Relaxed structures: P42/nmc ZrO2(001) on C2/c SrSiO3(11-1)

6 cells of ZrO2(001) on 1 of SrSiO3(11-1), with [100] along [1-10]; the film is strained by +1.5% and −1.3% in the plane and +0.2% along its normal. The learned potential PET-MAD placed the film on the substrate, for up to three pairs of terminations. DFT then relaxed up to 6 Å on each side of the interface, with the rest of the substrate held and the rest of the film rigid, and the same atoms of each slab alone.

The interface (156 O, 24 Si, 24 Sr and 42 Zr atoms), relaxed in r2SCAN+rVV10:
246
Lattice="7.1017 0 0 -0.0818 10.9422 0 0 0 56" pbc="T T F"
O 2.866 5.192 6.87
Si 3.394 6.341 7.798
O 3.139 7.919 7.771
O 5.063 6.262 8.037
Sr 1.751 3.675 8.345
Sr 5.389 8.805 8.398
O 0.516 9.973 8.635
O 6.81 4.489 9.006
Si 6.014 5.825 9.302
O 2.726 5.9 9.32
O 0.778 1.711 9.534
Si 0.359 0.181 9.689
O 6.703 7.186 9.803
O 5.786 0.215 9.922
Sr 1.844 8.245 9.988
Sr 5.508 2.799 10.32
O 3.049 3.68 10.637
O 5.002 5.372 10.557
O 4.089 9.213 10.579
Si 3.348 5.262 10.705
Si 4.751 10.546 11.156
O 0.933 10.626 11.151
O 4.061 0.874 11.718
O 2.963 6.241 11.888
Sr 1.945 1.974 12.071
Sr 5.394 7.397 12.198
O 6.55 2.956 12.422
O 5.778 10.067 12.376
Si 0.339 10.011 12.589
O 0.718 8.472 12.66
O 6.49 5.61 13.448
Si 6.874 4.065 13.519
O 0.755 0.148 13.724
O 1.429 4.017 13.74
Sr 1.819 6.657 13.946
Sr 5.349 1.146 14.044
O 4.256 7.715 14.334
O 3.203 2.249 14.456
Si 2.445 3.549 14.981
O 6.235 3.499 14.955
Si 3.869 8.786 15.447
O 4.216 10.338 15.388
O 3.139 4.88 15.522
O 2.214 8.689 15.64
Sr 1.861 0.386 15.917
Sr 5.371 5.857 15.917
O 1.425 3.025 16.195
O 0.5 6.833 16.313
O 6.525 1.375 16.447
Si 6.872 2.928 16.388
Si 1.194 8.165 16.854
O 4.506 8.214 16.88
O 0.436 9.464 17.379
O 6.485 3.998 17.501
Sr 5.392 10.568 17.791
Sr 1.82 5.056 17.89
O 2.966 0.623 18.111
O 2.211 7.697 18.096
Si 3.867 7.649 18.316
O 4.251 6.104 18.387
O 2.921 3.267 19.146
Si 3.306 1.722 19.217
O 4.962 1.674 19.437
O 4.207 8.748 19.422
Sr 5.352 4.315 19.643
Sr 1.699 9.745 19.742
O 0.688 5.372 20.032
O 6.655 10.849 20.154
O 2.666 1.157 20.653
Si 5.978 1.206 20.679
Si 0.301 6.443 21.144
O 0.648 7.995 21.086
O 6.672 2.537 21.22
O 5.747 6.346 21.337
Sr 1.802 3.514 21.615
Sr 5.312 8.985 21.615
O 4.958 0.682 21.893
O 4.033 4.491 22.011
Si 3.303 0.585 22.086
O 2.874 9.975 22.145
Si 4.727 5.822 22.552
O 0.937 5.872 22.578
O 3.969 7.122 23.077
O 2.916 1.656 23.198
Sr 1.823 8.225 23.489
Sr 5.353 2.713 23.587
O 5.744 5.354 23.793
O 6.417 9.223 23.808
Si 0.298 5.306 24.013
O 0.682 3.761 24.084
O 6.464 0.916 24.82
Si 6.755 10.32 24.921
O 0.626 6.425 25.105
O 1.312 10.257 25.156
Sr 1.769 1.945 25.333
Sr 5.222 7.427 25.426
O 4.294 3.093 25.761
O 3.098 8.505 25.835
O 6.132 9.737 26.354
Si 2.332 9.788 26.392
Si 3.803 4.147 26.836
O 4.093 5.725 26.849
O 2.152 4.008 26.916
O 3.08 0.173 26.97
Sr 1.639 6.615 27.215
Sr 5.322 1.129 27.482
O 0.435 2.148 27.606
O 1.351 9.183 27.602
Si 6.783 9.222 27.808
O 6.38 7.678 27.895
Si 1.06 3.528 28.097
O 4.362 3.634 28.332
O 0.234 4.853 28.372
O 6.501 10.354 28.866
Sr 5.42 5.88 29.115
Sr 1.72 0.382 29.366
O 2 3.152 29.392
Si 3.597 2.968 29.634
O 4.01 1.431 29.732
O 4.09 3.733 30.959
O 1.98 9.235 31.423
O 6.098 1.634 31.453
O 2.186 5.679 31.484
O 5.831 5.718 31.505
O 5.554 8.977 31.482
O 2.22 1.508 31.613
Zr 4.245 1.805 32.214
Zr 3.961 5.294 32.487
Zr 0.481 5.488 32.49
Zr 0.187 9.073 32.453
Zr 3.777 9.085 32.489
Zr 0.561 1.759 32.646
O 4.057 0.022 33.277
O 3.899 7.229 33.335
O 0.456 3.669 33.367
O 0.405 7.295 33.431
O 3.964 3.482 33.496
O 0.326 10.806 33.478
O 5.82 1.791 34.087
O 2.225 5.414 34.094
O 5.664 5.41 34.102
O 2.253 9.089 34.111
O 5.632 9.063 34.107
O 2.038 1.768 34.254
Zr 2.179 3.598 35.114
Zr 5.695 3.584 35.085
Zr 2.163 7.248 35.056
Zr 5.682 7.235 35.071
Zr 2.091 10.877 35.108
Zr 5.662 10.899 35.054
O 3.971 0.006 36.079
O 0.383 3.661 36.103
O 3.952 3.66 36.149
O 0.374 7.295 36.079
O 3.915 7.294 36.097
O 0.325 10.933 36.133
O 2.184 1.849 36.73
O 5.728 1.834 36.671
O 2.153 5.481 36.68
O 5.704 5.508 36.688
O 2.124 9.132 36.684
O 5.672 9.118 36.687
Zr 0.404 1.826 37.721
Zr 3.955 1.826 37.721
Zr 0.377 5.474 37.721
Zr 3.928 5.474 37.721
Zr 0.349 9.121 37.721
Zr 3.9 9.121 37.721
O 0.417 0.002 38.745
O 3.968 0.002 38.745
O 0.39 3.65 38.745
O 3.941 3.65 38.745
O 0.363 7.297 38.745
O 3.914 7.297 38.745
O 2.179 1.826 39.282
O 5.73 1.826 39.282
O 2.152 5.473 39.282
O 5.703 5.473 39.282
O 2.125 9.121 39.282
O 5.676 9.121 39.282
Zr 2.193 0.003 40.306
Zr 5.744 0.003 40.306
Zr 2.166 3.65 40.306
Zr 5.717 3.65 40.306
Zr 2.139 7.297 40.306
Zr 5.689 7.297 40.306
O 0.418 0.003 41.361
O 3.968 0.003 41.361
O 0.39 3.65 41.361
O 3.941 3.65 41.361
O 0.363 7.297 41.361
O 3.914 7.297 41.361
O 2.179 1.826 41.876
O 5.73 1.826 41.876
O 2.152 5.474 41.876
O 5.703 5.474 41.876
O 2.125 9.121 41.876
O 5.676 9.121 41.876
Zr 0.404 1.826 42.931
Zr 3.955 1.826 42.931
Zr 0.377 5.474 42.931
Zr 3.928 5.474 42.931
Zr 0.349 9.121 42.931
Zr 3.9 9.121 42.931
O 0.415 0.003 43.921
O 3.966 0.003 43.921
O 0.387 3.65 43.921
O 3.938 3.65 43.921
O 0.36 7.298 43.921
O 3.911 7.298 43.921
O 2.173 1.828 44.541
O 5.724 1.828 44.541
O 2.145 5.475 44.541
O 5.696 5.475 44.541
O 2.118 9.122 44.541
O 5.669 9.122 44.541
Zr 2.178 0.004 45.525
Zr 5.729 0.004 45.525
Zr 2.151 3.652 45.525
Zr 5.701 3.652 45.525
Zr 2.123 7.299 45.525
Zr 5.674 7.299 45.525
O 0.404 0.014 46.513
O 3.955 0.014 46.513
O 0.377 3.661 46.513
O 3.928 3.661 46.513
O 0.35 7.309 46.513
O 3.901 7.309 46.513
O 2.167 1.839 47.244
O 5.718 1.839 47.244
O 2.139 5.486 47.244
O 5.69 5.486 47.244
O 2.112 9.134 47.244
O 5.663 9.134 47.244
Zr 0.391 1.834 48.2
Zr 3.941 1.834 48.2
Zr 0.363 5.481 48.2
Zr 3.914 5.481 48.2
Zr 0.336 9.129 48.2
Zr 3.887 9.129 48.2
O 0.402 0.012 49.124
O 3.953 0.012 49.124
O 0.375 3.66 49.124
O 3.925 3.66 49.124
O 0.347 7.307 49.124
O 3.898 7.307 49.124

The strained slab of P42/nmc ZrO2(001) alone (84 O and 42 Zr atoms), relaxed in r2SCAN+rVV10:
126
Lattice="7.1017 0 0 -0.0818 10.9422 0 0 0 30.72" pbc="T T F"
O 2.187 1.796 6.558
O 5.737 1.796 6.559
O 2.168 5.444 6.559
O 5.719 5.444 6.559
O 2.074 9.09 6.558
O 5.625 9.09 6.559
Zr 0.414 1.797 7.519
Zr 3.965 1.797 7.519
Zr 0.398 5.445 7.519
Zr 3.949 5.445 7.52
Zr 0.29 9.091 7.519
Zr 3.841 9.091 7.518
O 0.389 3.622 8.432
O 3.94 3.622 8.432
O 0.353 7.269 8.434
O 3.903 7.269 8.433
O 0.325 10.916 8.431
O 3.876 10.916 8.432
O 2.17 1.804 9.175
O 5.72 1.804 9.175
O 2.14 5.452 9.175
O 5.69 5.452 9.175
O 2.129 9.099 9.176
O 5.682 9.099 9.175
Zr 2.164 3.618 10.128
Zr 5.715 3.618 10.128
Zr 2.14 7.265 10.128
Zr 5.691 7.266 10.129
Zr 2.114 10.913 10.128
Zr 5.665 10.913 10.127
O 0.419 0.062 11.145
O 3.97 0.062 11.144
O 0.39 3.709 11.145
O 3.941 3.709 11.144
O 0.364 7.357 11.145
O 3.915 7.357 11.146
O 2.182 1.89 11.747
O 5.733 1.89 11.747
O 2.155 5.537 11.747
O 5.706 5.537 11.747
O 2.127 9.185 11.748
O 5.678 9.185 11.747
Zr 0.408 1.786 12.774
Zr 3.958 1.786 12.774
Zr 0.38 5.433 12.774
Zr 3.931 5.433 12.774
Zr 0.353 9.081 12.774
Zr 3.904 9.081 12.774
O 0.394 3.61 13.798
O 3.945 3.61 13.798
O 0.367 7.257 13.798
O 3.917 7.257 13.798
O 0.339 10.904 13.798
O 3.89 10.904 13.798
O 2.183 1.786 14.335
O 5.734 1.786 14.335
O 2.156 5.433 14.335
O 5.707 5.433 14.335
O 2.129 9.081 14.335
O 5.679 9.081 14.335
Zr 2.17 3.61 15.359
Zr 5.72 3.61 15.359
Zr 2.142 7.257 15.359
Zr 5.693 7.257 15.359
Zr 2.115 10.905 15.359
Zr 5.666 10.905 15.359
O 0.394 3.61 16.414
O 3.945 3.61 16.414
O 0.367 7.257 16.414
O 3.918 7.257 16.414
O 0.34 10.904 16.414
O 3.89 10.904 16.414
O 2.183 1.786 16.928
O 5.734 1.786 16.928
O 2.156 5.433 16.928
O 5.707 5.433 16.928
O 2.129 9.081 16.928
O 5.679 9.081 16.928
Zr 0.408 1.786 17.984
Zr 3.958 1.786 17.984
Zr 0.38 5.433 17.984
Zr 3.931 5.433 17.984
Zr 0.353 9.081 17.984
Zr 3.904 9.081 17.984
O 0.391 3.61 18.974
O 3.942 3.61 18.974
O 0.364 7.257 18.974
O 3.915 7.257 18.974
O 0.337 10.905 18.974
O 3.887 10.905 18.974
O 2.176 1.787 19.593
O 5.727 1.787 19.593
O 2.149 5.435 19.593
O 5.7 5.435 19.593
O 2.122 9.082 19.593
O 5.673 9.082 19.593
Zr 2.154 3.611 20.578
Zr 5.705 3.611 20.578
Zr 2.127 7.259 20.578
Zr 5.678 7.259 20.578
Zr 2.1 10.906 20.578
Zr 5.651 10.906 20.578
O 0.381 3.621 21.566
O 3.932 3.621 21.566
O 0.353 7.268 21.566
O 3.904 7.268 21.566
O 0.326 10.916 21.566
O 3.877 10.916 21.566
O 2.17 1.799 22.297
O 5.721 1.799 22.297
O 2.143 5.446 22.297
O 5.694 5.446 22.297
O 2.116 9.093 22.297
O 5.667 9.093 22.297
Zr 0.394 1.794 23.253
Zr 3.945 1.794 23.253
Zr 0.367 5.441 23.253
Zr 3.918 5.441 23.253
Zr 0.34 9.088 23.253
Zr 3.891 9.088 23.253
O 0.378 3.619 24.177
O 3.929 3.619 24.177
O 0.351 7.267 24.177
O 3.902 7.267 24.177
O 0.324 10.914 24.177
O 3.875 10.914 24.177
